Relaxed structures: R-3m KLaO2(10-14) on F-43m ZnS(100)

2 cells of KLaO2(10-14) on 4 of ZnS(100), with [1-210] along [01-1]; the film is strained by +2.5% and +1.2% in the plane and −1.1% along its normal. The learned potential PET-MAD placed the film on the substrate, for up to three pairs of terminations. DFT then relaxed up to 6 Å on each side of the interface, with the rest of the substrate held and the rest of the film rigid, and the same atoms of each slab alone.

The interface (14 K, 14 La, 28 O, 28 S and 28 Zn atoms), relaxed in r2SCAN+rVV10:
112
Lattice="0 7.595 0 -7.595 0 0 0 0 48" pbc="T T F"
Zn -5.702 1.901 6.584
Zn -1.904 5.698 6.584
S -3.593 1.901 6.78
S -0.215 1.901 6.784
S -7.39 5.699 6.78
S -4.012 5.699 6.784
Zn -3.8 0.003 8.171
Zn -0.002 0.001 8.171
Zn -3.799 3.799 8.171
Zn -0.002 3.801 8.171
S -5.698 0.018 9.523
S -5.699 3.783 9.521
S -1.901 3.815 9.523
S -1.901 7.58 9.521
Zn -5.696 1.901 10.882
Zn -1.898 1.899 10.861
Zn -5.696 5.696 10.861
Zn -1.898 5.698 10.882
S -3.798 1.899 12.204
S 0 1.899 12.204
S -3.798 5.696 12.204
S 0 5.696 12.204
Zn -3.798 0 13.547
Zn 0 0 13.547
Zn -3.798 3.798 13.547
Zn 0 3.798 13.547
S -5.696 0 14.89
S -1.899 0 14.89
S -5.696 3.798 14.89
S -1.899 3.798 14.89
Zn -5.696 1.899 16.232
Zn -1.899 1.899 16.232
Zn -5.696 5.696 16.232
Zn -1.899 5.696 16.232
S -3.798 1.899 17.575
S 0 1.899 17.575
S -3.798 5.696 17.575
S 0 5.696 17.575
Zn -3.794 0 18.904
Zn -0.007 0 18.921
Zn -3.798 3.797 18.917
Zn -0.001 3.798 18.915
S -5.686 7.593 20.241
S -5.699 3.796 20.256
S -1.899 3.796 20.262
S -1.913 7.594 20.261
Zn -5.694 1.887 21.585
Zn -1.905 1.899 21.604
Zn -5.688 5.705 21.584
Zn -1.901 5.694 21.603
S -7.59 1.733 22.957
S -3.813 2.045 22.995
S -3.808 5.548 22.997
S -7.585 5.858 22.954
Zn -7.517 3.797 23.739
Zn -3.768 -0.001 23.829
K -1.823 1.924 25.674
O -7.252 3.797 25.654
K -1.784 5.719 25.681
O -3.906 0 25.777
La -5.671 1.883 25.771
La -5.657 5.699 25.768
O -6.948 7.584 26.005
O -4.169 3.787 26.103
O -5.355 1.866 28.136
O -5.35 5.72 28.134
La -3.791 3.795 28.35
K -0.01 3.795 28.356
K -7.544 7.593 28.449
La -3.754 7.592 28.351
O -2.196 1.872 28.545
O -2.195 5.718 28.545
O -3.537 3.795 30.782
O -3.537 7.592 30.782
K -5.748 1.897 30.966
La -1.951 1.896 30.966
K -5.748 5.694 30.966
La -1.951 5.693 30.966
O -0.364 3.795 31.15
O -0.364 7.592 31.15
O -1.687 1.896 33.387
O -1.687 5.694 33.387
K -3.898 3.795 33.572
La -0.101 3.794 33.572
K -3.898 7.593 33.572
La -0.101 7.592 33.572
O -6.109 1.896 33.756
O -6.109 5.693 33.756
O -7.432 3.795 35.993
O -7.432 7.592 35.993
La -5.845 1.896 36.177
K -2.048 1.897 36.177
La -5.845 5.693 36.177
K -2.048 5.694 36.177
O -4.259 3.795 36.361
O -4.259 7.592 36.361
O -5.618 1.899 38.591
O -5.618 5.696 38.591
La -4.047 0 38.81
La -4.047 3.797 38.81
K -0.21 3.797 38.751
K -0.21 7.594 38.751
O -2.431 1.895 39.002
O -2.431 5.692 39.002
O -3.795 0.003 41.143
O -3.795 3.801 41.143
La -2.125 1.894 41.31
La -2.125 5.691 41.31
O -0.699 0.002 41.375
O -0.699 3.799 41.375
K -6.022 1.895 41.454
K -6.022 5.692 41.454

The strained slab of R-3m KLaO2(10-14) alone (14 K, 14 La and 28 O atoms), relaxed in r2SCAN+rVV10:
56
Lattice="0 7.595 0 -7.595 0 0 0 0 28.8" pbc="T T F"
K -1.808 1.906 6.54
K -1.806 5.704 6.54
O -7.137 3.79 6.605
O -7.137 7.587 6.605
La -5.701 1.894 6.675
La -5.7 5.691 6.675
O -4.053 3.789 6.816
O -4.053 7.587 6.816
O -5.405 1.894 8.973
O -5.405 5.692 8.973
La -3.774 3.793 9.168
K -0.009 3.795 9.233
La -3.774 7.591 9.168
K -0.008 7.592 9.233
O -2.215 1.894 9.367
O -2.215 5.692 9.367
O -3.561 3.794 11.617
O -3.561 7.591 11.617
K -5.772 1.895 11.802
La -1.974 1.895 11.802
K -5.772 5.693 11.802
La -1.974 5.692 11.802
O -0.388 3.793 11.986
O -0.388 7.591 11.986
O -1.711 1.895 14.223
O -1.711 5.692 14.223
K -3.922 3.794 14.407
La -0.124 3.793 14.407
K -3.922 7.592 14.407
La -0.124 7.591 14.407
O -6.133 1.895 14.591
O -6.133 5.692 14.591
O -7.456 3.794 16.829
O -7.456 7.591 16.829
La -5.869 1.895 17.013
K -2.072 1.895 17.013
La -5.869 5.692 17.013
K -2.072 5.693 17.013
O -4.283 3.793 17.197
O -4.283 7.591 17.197
O -5.642 1.898 19.427
O -5.642 5.695 19.427
La -4.071 3.796 19.646
K -0.234 3.796 19.587
La -4.071 7.594 19.646
K -0.234 7.593 19.587
O -2.454 1.894 19.838
O -2.454 5.691 19.838
O -3.819 0.002 21.979
O -3.819 3.8 21.979
La -2.149 1.893 22.146
La -2.149 5.69 22.146
O -0.722 0.001 22.21
O -0.722 3.798 22.21
K -6.046 1.894 22.29
K -6.046 5.691 22.29

The interface (14 K, 14 La, 28 O, 28 S and 28 Zn atoms), relaxed in r2SCAN+rVV10:
112
Lattice="0 7.595 0 -7.595 0 0 0 0 51.2" pbc="T T F"
S -0.004 1.899 6.727
S -3.802 5.696 6.727
Zn -0.004 0.452 8.336
Zn -0.002 3.349 8.335
Zn -3.801 4.25 8.336
Zn -3.8 7.146 8.335
S -5.699 0.003 9.598
S -1.905 0.003 9.6
S -5.702 3.801 9.6
S -1.901 3.8 9.598
Zn -5.673 1.902 10.952
Zn -1.927 1.902 10.954
Zn -5.725 5.699 10.954
Zn -1.876 5.699 10.952
S -3.8 1.899 12.309
S -0.003 1.899 12.28
S -3.8 5.696 12.28
S -0.003 5.697 12.309
Zn -3.798 0 13.635
Zn 0 0 13.635
Zn -3.798 3.798 13.635
Zn 0 3.798 13.635
S -5.696 0 14.978
S -1.899 0 14.978
S -5.696 3.798 14.978
S -1.899 3.798 14.978
Zn -5.696 1.899 16.32
Zn -1.899 1.899 16.32
Zn -5.696 5.696 16.32
Zn -1.899 5.696 16.32
S -3.798 1.899 17.663
S 0 1.899 17.663
S -3.798 5.696 17.663
S 0 5.696 17.663
Zn -3.798 0 19.006
Zn 0 0 19.006
Zn -3.798 3.798 19.006
Zn 0 3.798 19.006
S -1.9 0 20.342
S -5.694 3.797 20.345
S -5.693 0 20.362
S -1.901 3.797 20.363
Zn -5.687 1.92 21.701
Zn -1.904 1.874 21.699
Zn -5.687 5.675 21.701
Zn -1.904 5.72 21.699
S -7.594 1.894 23.047
S -7.593 5.701 23.047
S -3.794 1.896 23.075
S -3.795 5.698 23.075
Zn -7.164 -0.001 24.331
Zn -3.32 3.796 24.343
Zn -0.443 3.797 24.309
Zn -4.242 7.594 24.363
S -5.721 0.005 25.957
S -1.862 3.801 25.968
O -3.446 0.005 28.688
K -5.725 1.905 28.661
O -3.478 3.8 28.737
K -5.729 5.688 28.659
La -2.014 1.906 28.776
La -2.015 5.7 28.776
O -0.388 0.004 28.933
O -0.366 3.803 28.948
O -1.726 1.903 31.089
O -1.727 5.703 31.089
K -3.928 0.007 31.34
La -0.1 0.005 31.29
La -0.098 3.803 31.293
K -3.92 3.804 31.358
O -6.131 1.9 31.494
O -6.131 5.705 31.494
O -7.472 0.006 33.736
O -7.472 3.803 33.736
La -5.885 1.904 33.921
K -2.088 1.905 33.921
La -5.885 5.701 33.921
K -2.088 5.702 33.921
O -4.299 0.005 34.105
O -4.299 3.803 34.105
O -5.622 1.904 36.342
O -5.622 5.702 36.342
La -4.035 0.005 36.526
K -0.238 0.006 36.526
La -4.035 3.803 36.526
K -0.238 3.804 36.526
O -2.449 1.904 36.71
O -2.449 5.702 36.71
O -3.772 0.006 38.948
O -3.772 3.803 38.948
K -5.983 1.905 39.132
La -2.185 1.904 39.132
K -5.983 5.702 39.132
La -2.185 5.701 39.132
O -0.599 0.005 39.316
O -0.599 3.803 39.316
O -1.958 1.907 41.546
O -1.958 5.705 41.546
K -4.145 0.008 41.706
K -4.145 3.805 41.706
La -0.387 0.008 41.765
La -0.387 3.806 41.765
O -6.365 1.903 41.957
O -6.365 5.701 41.957
O -0.135 0.012 44.098
O -0.135 3.809 44.098
O -4.633 0.01 44.33
La -6.06 1.902 44.265
O -4.633 3.808 44.33
La -6.06 5.7 44.265
K -2.362 1.903 44.409
K -2.362 5.701 44.409
